Relaxed point defects in Sr2SiO4 (Pnma)

Each is one defect in a periodic cell, named by the atoms that it adds and removes. Nearby atoms may have rearranged, and its site needn't be the most stable one. Unless it was free, the lattice is the bulk crystal's, which may come from another functional.

One interstitial K atom (KO64Si16Sr32, charge -1), loosely relaxed in r2SCAN:
113
Lattice="-7.0754 0 9.8179 -7.0754 0 -9.8179 -7.0754 -11.206 0" pbc="T T T"
O -9.335 -4.162 -9.092
O -12.173 -8.23 -7.963
Sr -14.184 -9.779 -7.885
Sr -10.6 -4.164 -6.853
O -8.55 -5.71 -6.676
O -8.535 -0.04 -6.455
O -8.468 -2.713 -6.282
Sr -13.072 -6.98 -5.723
O -10.658 -6.985 -5.681
Si -9.041 -6.929 -5.73
Sr -6 -1.416 -5.713
O -12.89 -10.028 -5.58
Si -9.06 -1.338 -5.626
O -10.666 -1.36 -5.495
O -10.582 -4.213 -4.314
Sr -15.245 -9.74 -4.154
O -8.35 -6.752 -4.246
Si -12.185 -4.191 -4.178
Si -12.232 -9.801 -4.091
O -10.626 -9.595 -4.147
Sr -8.206 -4.145 -4.079
O -8.375 -1.218 -4.125
O -12.939 -8.43 -3.54
O -12.702 -5.529 -3.392
O -5.737 -2.896 -3.436
O -12.699 -2.905 -3.319
O -12.669 -11.039 -3.139
Sr -10.669 -7.15 -3.085
Sr -3.629 -1.452 -2.941
Sr -10.665 -1.379 -2.939
Sr -7.052 -6.982 -1.953
Sr -14.217 -6.941 -1.977
Sr -7.132 -1.419 -1.903
O -15.983 -8.656 -1.777
O -9.022 -8.561 -1.772
O -9.255 -3.148 -1.778
O -9.422 -5.742 -1.61
O -9.286 -11.167 -1.498
O -16.416 -5.642 -1.434
O -7.095 -4.618 -1.187
O -9.363 -0.024 -1.194
Sr -11.852 -4.4 -1.13
Si -8.679 -4.448 -0.959
O -14.212 -4.297 -0.854
Sr -11.709 -10.014 -0.764
O -7.001 -10.004 -0.753
Si -8.603 -9.83 -0.843
O -11.964 -7.103 -0.82
Si -15.835 -4.257 -0.803
Sr -18.79 -9.962 -0.67
Si -15.721 -9.833 -0.712
Sr -4.847 -3.946 -0.655
O -12.166 -1.558 -0.683
O -4.892 -1.368 -0.654
O -14.157 -10.172 -0.421
K -10.1 -2.252 0.427
O -7.039 -2.265 0.354
O -9.258 -9.586 0.638
Sr -9.543 -7.054 0.594
O -7.146 -7.079 0.644
O -9.193 -4.52 0.604
O -16.421 -9.47 0.747
O -14.185 -7.115 0.689
Si -12.574 -6.943 0.7
Si -5.538 -7.068 0.803
Sr -16.613 -6.902 0.841
O -14.367 -1.438 0.783
Sr -2.6 -1.41 0.753
Si -12.761 -1.386 0.85
Si -5.583 -1.294 0.992
O -12.091 -5.493 1.256
O -11.556 -11.174 1.38
O -4.99 -5.628 1.367
Sr -8.283 -0.613 1.399
O -19.233 -11.198 1.461
O -11.897 -8.121 1.597
O -4.785 -2.635 1.634
O -12.238 -2.585 1.832
Sr -7.073 -4.165 1.898
Sr -14.182 -4.124 1.902
Sr -13.887 -9.43 2.04
Sr -10.636 -4.282 2.907
Sr -10.51 -9.724 2.961
Sr -17.726 -9.765 3.054
O -8.728 -2.491 3.104
O -8.471 -5.577 3.404
O -15.504 -8.328 3.52
O -8.395 -8.255 3.498
O -15.536 -11.131 3.652
O -10.657 -6.936 4.13
O -12.728 -9.817 4.15
Si -9.044 -6.903 4.153
O -12.895 -4.35 4.19
O -5.865 -4.164 4.183
Si -9.13 -1.333 4.192
Sr -5.951 -1.332 4.172
Sr -13.044 -6.921 4.274
O -10.719 -1.119 4.33
O -10.564 -3.985 5.451
O -8.388 -1.625 5.621
Si -12.191 -9.8 5.698
Sr -15.272 -9.694 5.734
O -8.453 -6.829 5.682
Si -12.15 -4.209 5.66
Sr -8.211 -4.187 5.705
O -10.58 -9.728 5.786
O -12.859 -8.461 6.347
O -12.781 -11.129 6.433
O -12.501 -5.577 6.458
Sr -10.636 -7.16 6.919
Sr -7.193 -1.427 7.904
O -9.317 -2.967 8.208
O -11.854 -7.381 9.191

One interstitial K atom (KO64Si16Sr32, atomic moments summing to 0.4 μB), loosely relaxed in r2SCAN:
113
Lattice="-7.0754 0 9.8179 -7.0754 0 -9.8179 -7.0754 -11.206 0" pbc="T T T"
O -9.324 -4.169 -9.103
O -12.109 -8.254 -7.953
Sr -14.203 -9.713 -7.886
Sr -10.6 -4.225 -6.831
O -8.486 -5.676 -6.605
O -8.509 -0.07 -6.573
O -8.527 -2.717 -6.32
Sr -6.014 -1.391 -5.774
Sr -13.077 -6.912 -5.681
Si -9.074 -6.899 -5.719
Si -9.073 -1.313 -5.689
O -10.681 -6.757 -5.607
O -10.686 -1.215 -5.601
O -12.939 -10.03 -5.534
O -10.595 -3.974 -4.269
Sr -15.264 -9.69 -4.177
O -10.645 -9.515 -4.189
O -8.333 -6.854 -4.248
O -8.394 -1.181 -4.189
Si -12.24 -9.774 -4.067
Si -12.194 -4.144 -4.149
Sr -8.214 -4.126 -4.14
O -12.946 -8.409 -3.504
O -5.817 -2.865 -3.494
O -12.615 -5.498 -3.34
O -12.803 -2.874 -3.332
O -12.607 -11.003 -3.072
Sr -10.662 -7.146 -3.046
Sr -3.616 -1.519 -2.956
Sr -10.654 -1.43 -2.989
Sr -14.198 -6.915 -1.968
Sr -7.125 -1.403 -1.964
Sr -7.053 -6.989 -1.912
O -15.94 -8.645 -1.793
O -9.074 -3.135 -1.794
O -9.05 -8.564 -1.708
O -9.303 -5.731 -1.646
O -9.323 -11.189 -1.521
O -16.442 -5.642 -1.429
O -9.361 -0.015 -1.303
Sr -11.809 -4.412 -1.036
O -7.016 -4.621 -0.876
Si -8.618 -4.447 -0.927
Sr -11.75 -9.983 -0.791
Si -15.725 -9.853 -0.751
Si -8.651 -9.872 -0.827
O -11.933 -7.115 -0.794
O -14.157 -4.462 -0.788
Si -15.767 -4.294 -0.793
Sr -4.661 -4.269 -0.761
O -4.764 -1.584 -0.751
O -7.05 -10.051 -0.717
Sr -18.815 -9.993 -0.669
O -12.127 -1.519 -0.712
O -14.176 -10.209 -0.383
K -10.016 -2.157 0.35
O -6.997 -2.013 0.424
O -9.263 -4.488 0.589
O -9.352 -9.706 0.652
O -16.463 -9.503 0.696
O -14.161 -7.158 0.72
O -7.136 -7.198 0.698
Sr -9.526 -7.077 0.658
Si -12.549 -6.975 0.725
O -14.344 -1.617 0.712
Si -5.528 -7.095 0.838
Si -5.461 -1.517 0.763
Sr -2.52 -1.46 0.752
Si -12.747 -1.435 0.818
Sr -16.598 -6.971 0.871
O -12.065 -5.547 1.313
O -4.873 -0.069 1.316
O -5.012 -5.658 1.422
Sr -8.3 -0.5 1.504
O -12.254 -0.026 1.488
O -11.878 -8.182 1.597
O -4.785 -2.739 1.596
O -12.17 -2.636 1.762
Sr -7.067 -4.156 1.861
Sr -14.157 -4.142 1.9
Sr -13.948 -9.331 2.061
Sr -10.575 -9.848 2.948
Sr -10.621 -4.259 2.911
Sr -17.782 -9.831 3.064
O -8.728 -2.435 3.087
O -15.695 -8.3 3.414
O -8.536 -8.267 3.449
O -8.455 -5.587 3.353
O -15.572 -11.082 3.725
Si -9.067 -6.881 4.133
O -12.801 -9.756 4.168
O -10.677 -6.799 4.195
O -12.889 -4.367 4.194
O -5.862 -4.192 4.202
Si -9.149 -1.313 4.208
Sr -5.993 -1.314 4.241
Sr -13.039 -6.88 4.302
O -10.741 -1.106 4.33
O -10.583 -3.919 5.504
O -8.408 -6.83 5.641
O -8.4 -1.631 5.621
Si -12.194 -9.756 5.695
Sr -15.304 -9.613 5.734
O -10.584 -9.644 5.692
Si -12.171 -4.177 5.667
Sr -8.221 -4.158 5.736
O -12.723 -11.106 6.437
O -12.848 -8.438 6.395
O -12.503 -5.512 6.541
Sr -10.615 -7.171 6.896
Sr -7.179 -1.376 7.885
O -9.158 -3 8.171
O -11.852 -7.33 9.205

One interstitial Ni atom (NiO64Si16Sr32, charge +2), relaxed in r2SCAN:
113
Lattice="-7.0754 0 9.8179 -7.0754 0 -9.8179 -7.0754 -11.206 0" pbc="T T T"
O -9.258 -4.238 -9.073
O -12.107 -8.253 -8.207
Sr -14.105 -9.829 -7.855
Sr -10.566 -4.213 -6.89
O -8.447 -5.658 -6.483
O -8.512 -2.703 -6.456
O -8.429 -0.043 -6.351
O -12.811 -9.904 -5.652
Sr -13.06 -6.966 -5.723
O -10.631 -7.041 -5.712
Si -9.011 -6.949 -5.67
Si -9.051 -1.384 -5.665
O -10.666 -1.296 -5.626
Sr -5.998 -1.357 -5.529
O -10.551 -4.17 -4.266
Sr -8.149 -4.175 -4.284
Sr -15.25 -9.737 -4.2
O -15.48 -6.959 -4.21
Si -12.163 -4.198 -4.227
Si -12.224 -9.809 -4.117
O -10.605 -9.692 -4.07
O -8.419 -6.821 -4.139
O -8.406 -1.452 -4.141
O -12.894 -8.461 -3.498
O -12.7 -5.554 -3.458
O -12.754 -2.899 -3.433
O -5.676 -2.858 -3.363
O -12.773 -11.126 -3.337
Sr -10.644 -7.206 -3.038
Sr -10.667 -1.338 -3.004
Sr -3.582 -1.392 -2.935
Sr -14.258 -7.091 -1.98
Sr -7.127 -6.931 -1.942
Sr -7.151 -1.384 -1.877
O -16.287 -8.509 -1.56
O -9.097 -8.545 -1.559
O -16.346 -5.56 -1.515
O -9.496 -2.968 -1.504
O -2.092 0 -1.484
O -9.376 -5.637 -1.38
O -16.365 -11.174 -1.305
Sr -11.921 -4.687 -1.242
O -7.146 -4.194 -0.912
Si -8.596 -9.872 -0.753
Sr -18.773 -9.687 -0.755
O -11.997 -7.174 -0.808
Si -8.737 -4.273 -0.814
Si -15.767 -4.223 -0.795
O -14.152 -4.186 -0.825
Sr -4.674 -4.184 -0.803
O -14.111 -9.861 -0.698
Sr -11.711 -9.881 -0.712
Si -15.725 -9.787 -0.727
O -11.873 -1.6 -0.709
O -4.868 -1.312 -0.728
O -6.985 -9.94 -0.626
Ni -10.602 -2.797 0.006
O -9.313 -9.824 0.735
O -14.193 -7.04 0.749
Si -12.576 -7.027 0.74
Sr -16.605 -6.935 0.738
O -7.165 -6.914 0.665
O -9.345 -4.005 0.719
O -16.328 -9.617 0.812
Sr -9.53 -7.157 0.774
Si -5.551 -6.959 0.768
O -7.087 -1.567 0.77
Sr -2.406 -1.463 0.777
Si -5.477 -1.397 0.795
Si -12.493 -1.349 0.824
O -14.082 -1.502 0.897
Sr -9.276 -0.912 1.248
O -11.974 -5.625 1.317
O -18.972 -11.179 1.407
O -4.971 -5.595 1.44
O -4.809 -2.72 1.463
O -11.705 -2.634 1.514
O -11.951 -8.295 1.551
O -5.011 -0.053 1.579
Sr -14.073 -4.182 1.884
Sr -7.038 -4.102 1.91
Sr -14.057 -9.623 1.997
Sr -10.578 -9.848 3.014
Sr -10.564 -4.285 3.005
Sr -17.657 -9.609 3.07
O -8.444 -5.647 3.34
O -8.491 -8.312 3.362
O -8.518 -2.673 3.422
O -8.462 -0.022 3.44
O -15.438 -8.32 3.557
Si -9.048 -6.965 4.093
O -10.666 -6.913 4.125
O -5.781 -4.211 4.109
O -12.821 -9.825 4.22
Sr -13.061 -6.999 4.232
O -12.832 -4.148 4.161
Si -9.057 -1.351 4.216
Sr -5.984 -1.318 4.164
O -10.667 -1.275 4.251
Sr -8.158 -4.199 5.616
O -10.547 -4.141 5.616
Si -12.19 -9.791 5.737
O -10.572 -9.749 5.715
Si -12.162 -4.166 5.678
O -8.363 -1.359 5.697
Sr -15.242 -9.813 5.754
O -12.809 -8.459 6.449
O -12.71 -5.519 6.404
O -12.745 -11.123 6.502
Sr -10.654 -7.009 6.816
Sr -7.104 -1.48 7.901
O -9.296 -2.878 8.34
O -11.931 -7.053 9.091

One interstitial Ni atom (NiO64Si16Sr32, charge +4, atomic moments summing to 1.8 μB), loosely relaxed in r2SCAN:
113
Lattice="-7.0754 0 9.8179 -7.0754 0 -9.8179 -7.0754 -11.206 0" pbc="T T T"
O -9.349 -3.983 -9.202
O -12.425 -8.168 -8.008
Sr -14.172 -9.936 -7.841
Sr -10.59 -4.172 -6.826
O -8.588 -5.786 -6.723
O -8.736 -0.187 -6.62
O -8.421 -2.806 -6.303
O -12.342 -10.596 -5.9
Sr -13.072 -6.948 -5.759
Si -8.984 -6.999 -5.73
Si -9.116 -1.456 -5.682
O -10.6 -7.161 -5.644
O -10.703 -1.674 -5.535
Sr -6.245 -1.771 -5.292
Si -12.12 -10.074 -4.293
O -8.323 -6.784 -4.242
O -10.578 -4.322 -4.188
O -8.414 -1.259 -4.195
Sr -15.312 -9.844 -4.077
Si -12.191 -4.285 -4.111
O -10.546 -9.947 -4.015
O -12.918 -8.683 -4.02
Sr -8.232 -4.284 -3.984
O -12.76 -2.911 -3.431
O -5.737 -0.04 -3.41
O -5.549 -2.961 -3.251
O -12.683 -5.562 -3.217
Sr -10.608 -7.105 -3.053
Sr -10.633 -1.42 -2.975
Sr -3.529 -1.284 -2.849
Sr -14.12 -7.164 -2.032
Sr -7.045 -7.073 -1.955
O -16.202 -8.574 -1.874
O -9.088 -8.551 -1.753
Sr -7.07 -1.357 -1.849
O -9.117 -2.903 -1.688
O -9.156 -5.554 -1.528
O -16.095 -5.527 -1.526
O -16.308 -11.149 -1.37
O -9.127 -11.172 -1.319
Sr -18.758 -9.71 -0.954
Sr -11.751 -4.362 -0.974
Si -15.695 -9.722 -0.836
O -14.071 -9.741 -0.785
Si -8.592 -9.734 -0.752
Si -8.655 -4.188 -0.8
Si -15.658 -4.104 -0.841
Sr -4.628 -4.111 -0.793
O -11.833 -7.207 -0.707
O -7.037 -4.074 -0.655
Sr -11.643 -9.793 -0.649
O -6.979 -9.658 -0.601
O -14.067 -3.91 -0.632
O -11.845 -1.802 -0.573
O -4.825 -1.508 -0.639
O -14.175 -6.77 0.532
O -7.086 -6.632 0.535
O -16.36 -9.391 0.631
Sr -16.526 -6.752 0.641
Sr -9.456 -1.45 0.589
O -9.329 -9.506 0.707
Sr -9.498 -6.896 0.732
O -9.381 -4.062 0.667
O -14.142 -1.153 0.736
Si -12.596 -6.967 0.753
Si -5.5 -6.925 0.778
Si -12.573 -1.358 0.789
O -7.098 -1.167 0.82
Si -5.484 -1.347 0.868
Sr -2.422 -1.32 0.868
O -18.83 -11.188 1.314
O -11.953 -5.586 1.377
O -4.82 -5.588 1.407
O -11.881 -11.196 1.47
O -12.249 -8.237 1.712
O -5.069 -2.64 1.748
Sr -14.135 -9.861 1.91
Sr -7.06 -4.233 1.937
Sr -14.153 -4.254 1.95
O -12.123 -2.288 2.103
Sr -17.584 -9.264 2.786
Ni -11.28 -0.779 2.941
Sr -10.614 -9.704 3
Sr -10.591 -4.31 3.008
O -9.379 -0.283 3.018
O -8.604 -5.839 3.079
O -8.316 -8.457 3.542
O -15.383 -8.402 3.549
O -8.409 -2.773 3.497
Sr -13.021 -7.1 4.149
Si -9.004 -7.069 4.07
Si -9.123 -1.487 4.135
O -10.617 -7.225 4.16
O -5.818 -4.392 4.226
Sr -5.963 -1.578 4.152
O -12.974 -10.157 4.263
O -12.912 -4.378 4.324
O -10.75 -1.794 4.384
O -8.33 -6.788 5.542
O -8.357 -1.052 5.477
O -10.606 -10.012 5.556
O -10.546 -4.427 5.574
Si -12.214 -9.94 5.707
Sr -15.252 -9.742 5.799
Si -12.145 -4.323 5.787
Sr -8.182 -4.291 5.8
O -12.712 -8.504 6.318
O -12.66 -5.567 6.681
O -12.68 -11.101 6.753
Sr -10.576 -6.959 6.785
Sr -7.071 -1.464 7.927
O -9.134 -2.926 7.994
O -11.8 -7.226 9.18

One interstitial Ni atom (NiO64Si16Sr32), loosely relaxed in r2SCAN:
113
Lattice="-7.0754 0 9.8179 -7.0754 0 -9.8179 -7.0754 -11.206 0" pbc="T T T"
O -9.353 -4.054 -9.119
Sr -14.17 -9.74 -7.909
O -12.093 -8.243 -7.932
Sr -10.615 -4.241 -6.812
O -8.553 -0.163 -6.781
O -8.507 -5.719 -6.69
O -8.494 -2.761 -6.282
Sr -13.023 -6.971 -5.707
Si -9.064 -6.907 -5.73
Sr -5.977 -1.423 -5.716
Si -9.04 -1.315 -5.746
O -12.918 -10.092 -5.569
O -10.656 -6.704 -5.551
O -12.892 -4.402 -5.553
O -10.651 -1.234 -5.616
O -10.592 -9.523 -4.32
O -8.296 -6.79 -4.274
O -8.326 -1.071 -4.278
O -10.587 -3.909 -4.219
Si -12.176 -9.784 -4.13
Sr -15.255 -9.679 -4.147
Si -12.179 -4.177 -4.089
Sr -8.192 -4.14 -4.137
O -12.881 -8.419 -3.548
O -12.883 -2.84 -3.452
O -5.854 -2.827 -3.522
O -12.481 -11.008 -3.101
O -12.506 -5.449 -3.132
Sr -10.605 -7.121 -3.004
Sr -10.616 -1.48 -3.049
Sr -3.581 -1.518 -2.906
Sr -7.06 -1.29 -1.989
Sr -7.072 -6.956 -1.919
Sr -14.146 -6.939 -1.939
O -16.027 -8.586 -1.85
O -8.98 -8.623 -1.847
O -9 -2.964 -1.74
O -16.448 -11.172 -1.458
O -9.32 -5.602 -1.489
O -16.415 -5.608 -1.403
O -2.316 -0.001 -1.341
Sr -18.833 -9.876 -0.836
Sr -11.732 -9.895 -0.797
Si -15.734 -9.824 -0.834
Si -8.662 -9.838 -0.817
Sr -11.754 -4.365 -0.845
Si -15.727 -4.26 -0.775
Si -8.632 -4.276 -0.831
O -14.142 -10.069 -0.672
O -7.068 -10.094 -0.685
O -11.871 -7.244 -0.676
O -14.129 -4.482 -0.672
O -7.046 -4.508 -0.677
Sr -4.659 -4.337 -0.747
O -11.946 -1.719 -0.698
O -4.792 -1.732 -0.708
Sr -9.695 -1.586 0.398
O -7.093 -1.731 0.522
O -16.484 -9.519 0.598
O -9.357 -9.516 0.641
O -9.37 -4.073 0.63
O -14.183 -7.175 0.69
O -7.122 -7.238 0.661
O -14.236 -1.633 0.689
Si -5.522 -7.094 0.846
Sr -16.588 -6.997 0.838
Si -12.572 -7.045 0.804
Sr -9.493 -6.976 0.818
Si -12.638 -1.488 0.793
Si -5.478 -1.5 0.772
Sr -2.451 -1.446 0.784
O -12.101 -0.036 1.314
O -4.94 -0.047 1.294
O -12.058 -5.61 1.385
O -5.029 -5.647 1.431
O -12.023 -8.21 1.796
O -4.942 -2.669 1.759
O -12.061 -2.628 1.8
Sr -14.148 -9.577 1.913
Sr -14.141 -4.152 1.925
Sr -7.087 -4.109 1.961
Ni -7.757 -0.95 2.045
Sr -17.697 -9.949 2.926
Sr -10.617 -9.857 2.953
O -8.554 -5.764 3.046
Sr -10.608 -4.223 3.006
O -15.7 -8.332 3.429
O -8.54 -8.357 3.517
O -8.448 -0.038 3.498
O -8.544 -2.799 3.692
Sr -13.024 -6.987 4.145
Si -9.05 -6.909 4.089
O -12.884 -9.91 4.23
O -10.656 -6.793 4.256
O -12.876 -4.432 4.252
Si -9.08 -1.365 4.266
Sr -5.945 -1.355 4.257
O -10.682 -1.217 4.269
O -8.31 -6.685 5.545
Sr -15.277 -9.694 5.64
O -10.568 -9.582 5.566
O -10.601 -3.944 5.635
Si -12.166 -9.76 5.702
Si -12.195 -4.181 5.733
Sr -8.197 -4.096 5.803
O -8.415 -1.213 5.76
O -12.82 -8.43 6.389
O -12.555 -11.072 6.592
O -12.546 -5.443 6.693
Sr -10.594 -7.075 6.841
Sr -7.117 -1.321 7.912
O -9.018 -2.982 8.117
O -11.843 -7.295 9.209

One interstitial Ni atom (NiO64Si16Sr32, charge +1, atomic moments summing to 1 μB), loosely relaxed in r2SCAN:
113
Lattice="-7.0754 0 9.8179 -7.0754 0 -9.8179 -7.0754 -11.206 0" pbc="T T T"
O -11.921 -8.434 -8.393
Sr -14.156 -9.756 -7.872
Sr -10.63 -4.31 -6.854
O -8.763 -2.591 -6.741
O -15.419 -11.202 -6.269
O -8.363 -5.598 -6.334
Si -9.044 -6.965 -5.745
Sr -13.035 -6.911 -5.679
Si -9.068 -1.362 -5.725
O -10.641 -6.758 -5.595
O -12.903 -9.574 -5.512
O -10.645 -1.094 -5.538
Sr -6.094 -1.235 -5.41
O -15.387 -7.223 -4.277
O -8.306 -7.207 -4.288
O -10.572 -3.999 -4.291
O -8.335 -1.648 -4.264
O -10.551 -9.513 -4.218
Sr -15.271 -9.745 -4.058
Si -12.148 -9.694 -4.053
Sr -8.208 -4.214 -4.111
Si -12.175 -4.098 -4.102
O -12.688 -5.543 -3.524
O -12.621 -11.116 -3.382
O -5.603 -2.903 -3.159
O -12.698 -8.517 -3.079
Sr -10.591 -7.072 -3.011
O -12.627 -2.957 -3.03
Sr -10.599 -1.443 -3.008
Sr -3.488 -1.501 -2.931
O -9.111 -11.074 -1.859
Sr -14.129 -6.934 -1.924
Sr -7.048 -6.93 -1.932
O -16.222 -5.461 -1.851
O -9.12 -5.476 -1.883
Sr -7.018 -1.367 -1.897
O -16.208 -11.107 -1.77
O -16.183 -8.477 -1.48
O -9.14 -2.893 -1.455
O -9.098 -8.481 -1.445
Sr -18.802 -9.727 -0.886
Sr -11.718 -4.28 -0.862
Si -15.685 -9.884 -0.82
Si -8.602 -9.917 -0.831
Sr -11.719 -9.844 -0.828
Si -15.699 -4.313 -0.818
Si -8.624 -4.327 -0.845
Sr -4.633 -4.251 -0.787
O -14.087 -10.061 -0.665
O -7.002 -10.06 -0.651
O -14.096 -4.456 -0.668
O -7.015 -4.407 -0.689
O -11.837 -6.788 -0.644
O -4.756 -6.812 -0.622
O -4.755 -1.2 -0.632
O -11.855 -1.027 -0.611
Sr -9.419 -1.422 0.505
O -9.357 -10.11 0.623
O -16.434 -10.025 0.643
O -14.172 -7.35 0.605
O -7.106 -7.307 0.61
O -9.361 -4.567 0.607
O -16.446 -4.533 0.634
O -14.185 -1.729 0.577
Sr -9.486 -7.194 0.72
O -7.069 -1.695 0.681
Sr -16.554 -7.15 0.76
Si -12.59 -7.08 0.798
Si -5.524 -7.063 0.823
Si -5.476 -1.459 0.83
Sr -2.424 -1.533 0.768
Si -12.622 -1.448 0.766
O -11.842 -2.832 1.268
O -11.868 -8.431 1.378
O -4.791 -2.831 1.399
O -12.33 -5.839 1.813
O -5.237 -5.808 1.815
O -5.15 -0.212 1.817
Sr -14.128 -9.728 1.927
Sr -14.171 -4.114 1.938
Sr -7.107 -4.101 1.921
O -12.355 -0.377 1.992
Ni -11.009 -1.743 2.699
Sr -10.613 -4.516 2.93
Sr -10.604 -9.877 2.985
Sr -17.681 -9.827 3.001
O -9.034 -2.52 3.016
O -15.773 -8.214 3.092
O -8.677 -8.229 3.09
O -8.351 -5.609 3.5
O -15.325 -11.197 3.579
Si -9.027 -6.991 4.077
Sr -13.056 -6.896 4.14
Si -9.009 -1.314 4.131
Sr -5.926 -1.251 4.139
O -12.872 -9.492 4.249
O -10.629 -6.789 4.22
O -12.908 -3.924 4.224
O -5.874 -3.856 4.278
O -10.593 -0.939 4.408
O -10.557 -4 5.528
O -8.269 -1.742 5.516
O -10.556 -9.596 5.616
Sr -15.249 -9.733 5.75
Si -12.165 -9.706 5.717
Sr -8.191 -4.254 5.742
Si -12.163 -4.105 5.682
O -12.695 -11.139 6.305
O -12.67 -5.529 6.314
O -12.692 -8.537 6.725
Sr -10.593 -7.051 6.804
Sr -7.048 -1.344 7.862
O -9.132 -2.87 8.416

One interstitial Ni atom (NiO64Si16Sr32, charge +3, atomic moments summing to 1 μB), loosely relaxed in r2SCAN:
113
Lattice="-7.0754 0 9.8179 -7.0754 0 -9.8179 -7.0754 -11.206 0" pbc="T T T"
O -9.35 -3.971 -9.21
O -12.378 -8.181 -8.006
Sr -14.166 -9.905 -7.856
Sr -10.594 -4.158 -6.835
O -8.602 -5.78 -6.723
O -8.722 -0.18 -6.623
O -8.409 -2.803 -6.315
O -12.338 -10.6 -5.904
Sr -13.064 -6.95 -5.779
Si -8.984 -6.996 -5.729
Si -9.117 -1.456 -5.698
O -10.597 -7.178 -5.634
O -10.701 -1.684 -5.567
Sr -6.249 -1.766 -5.306
Si -12.12 -10.077 -4.296
O -8.319 -6.779 -4.243
O -10.577 -4.37 -4.195
O -8.419 -1.266 -4.204
Sr -15.317 -9.849 -4.07
Si -12.186 -4.291 -4.118
O -10.545 -9.962 -4.018
O -12.915 -8.682 -4.029
Sr -8.239 -4.275 -3.974
O -12.742 -2.907 -3.442
O -5.747 -0.04 -3.414
O -5.543 -2.95 -3.276
O -12.707 -5.556 -3.221
Sr -10.6 -7.064 -3.05
Sr -10.637 -1.393 -2.997
Sr -3.534 -1.288 -2.857
Sr -14.123 -7.155 -2.026
O -16.206 -8.56 -1.866
Sr -7.038 -7.053 -1.926
O -9.089 -8.544 -1.756
Sr -7.079 -1.402 -1.846
O -9.192 -2.89 -1.697
O -16.092 -5.521 -1.528
O -9.125 -5.529 -1.525
O -16.292 -11.137 -1.379
O -9.135 -11.166 -1.333
Sr -18.761 -9.698 -0.966
Sr -11.732 -4.331 -0.986
Si -15.686 -9.71 -0.837
O -14.062 -9.71 -0.793
Si -8.584 -9.733 -0.762
Si -15.657 -4.095 -0.847
Si -8.638 -4.143 -0.809
Sr -4.665 -4.101 -0.789
Sr -11.635 -9.778 -0.656
O -11.836 -7.189 -0.721
O -7.039 -3.944 -0.676
O -6.974 -9.674 -0.626
O -14.064 -3.9 -0.637
O -11.856 -1.779 -0.581
O -4.825 -1.482 -0.648
O -14.176 -6.762 0.544
O -16.347 -9.393 0.634
Sr -16.542 -6.744 0.633
O -7.098 -6.665 0.565
Sr -9.451 -1.437 0.576
O -9.318 -9.51 0.7
Si -12.589 -6.95 0.744
Sr -9.469 -6.881 0.726
O -9.373 -4.042 0.664
O -14.147 -1.138 0.736
Si -5.522 -6.936 0.786
Si -12.579 -1.345 0.786
O -7.097 -1.11 0.828
Si -5.487 -1.323 0.858
Sr -2.424 -1.304 0.863
O -18.827 -11.182 1.312
O -11.948 -5.566 1.36
O -4.818 -5.597 1.407
O -11.862 -11.182 1.462
O -12.231 -8.221 1.698
O -5.081 -2.628 1.729
Sr -14.117 -9.836 1.9
Sr -14.155 -4.263 1.941
Sr -7.056 -4.254 1.896
O -12.129 -2.281 2.096
Sr -17.57 -9.27 2.79
Ni -11.275 -0.78 2.935
Sr -10.607 -9.693 3.002
Sr -10.583 -4.305 2.998
O -9.376 -0.289 3.011
O -8.601 -5.829 3.095
O -8.314 -8.451 3.546
O -8.398 -2.775 3.496
O -15.372 -8.396 3.554
Si -9.006 -7.064 4.076
Sr -5.957 -1.575 4.137
Si -9.116 -1.491 4.129
O -12.961 -10.136 4.248
O -10.619 -7.218 4.157
Sr -13.02 -7.094 4.168
O -5.813 -4.39 4.217
O -12.904 -4.371 4.304
O -10.745 -1.8 4.374
O -8.355 -1.047 5.471
O -10.602 -10.013 5.565
O -8.334 -6.792 5.55
O -10.542 -4.425 5.565
Si -12.207 -9.934 5.701
Sr -15.242 -9.736 5.811
Si -12.142 -4.316 5.772
Sr -8.177 -4.3 5.792
O -12.711 -8.502 6.321
O -12.697 -11.104 6.727
O -12.664 -5.563 6.658
Sr -10.579 -6.95 6.783
Sr -7.072 -1.457 7.921
O -9.128 -2.919 7.983
O -11.811 -7.223 9.177

One interstitial H atom (HO32Si8Sr16, net moment 1 μB), relaxed in r2SCAN with the lattice free:
57
Lattice="7.1104 5.6771 -0.1539 -7.1015 5.6658 -0.152 0.012 16.7463 9.3276" pbc="T T T"
O -0.035 10.082 0.36
Sr -2.397 4.301 0.48
O -2.26 7.361 0.471
O 4.864 7.423 0.487
Si 1.556 9.848 0.533
Sr -2.41 9.945 0.468
O -0.006 4.38 0.563
Si 1.591 4.169 0.683
O 2.257 11.231 1.069
O 2.31 5.545 1.216
O -5.171 8.58 1.515
O 1.813 8.584 1.534
Sr 0.007 12.581 1.59
Sr 0.001 6.867 1.743
H 3.666 9.582 2.378
Sr -3.533 12.784 2.586
Sr 3.569 12.764 2.609
O -1.628 11.105 2.832
O 5.55 11.149 2.95
O -1.27 8.472 3.249
O -1.241 14.14 3.189
Sr 1.148 15.4 3.731
Si -1.932 15.527 3.716
Si -1.973 9.844 3.809
O 3.54 15.323 3.794
Sr 1.105 9.717 3.894
O -5.786 12.273 3.869
O 1.311 12.262 3.877
O -3.556 15.387 3.913
O 5.849 15.781 5.124
Sr -1.1 18.333 5.115
O -3.501 12.787 5.208
O 3.599 12.776 5.225
O -1.26 15.779 5.202
Si 2.016 18.228 5.186
Si 2.003 12.548 5.348
Sr -1.108 12.666 5.315
O 1.284 19.591 5.736
O 1.285 13.92 5.894
O -5.437 16.958 6.183
O 1.69 16.965 6.167
Sr -3.53 15.267 6.449
Sr 3.572 15.26 6.38
Sr 0.04 21.162 7.263
Sr 0.024 15.514 7.422
O -1.902 19.504 7.533
O 5.226 19.515 7.539
O -2.255 22.545 7.707
O -2.283 16.861 7.943
Si -1.543 23.89 8.322
Sr 2.446 23.771 8.385
Sr 2.44 18.088 8.54
Si -1.556 18.223 8.49
O 2.288 20.632 8.535
O 0.051 23.662 8.451
O 0.045 18.023 8.588
O -4.813 20.629 8.557
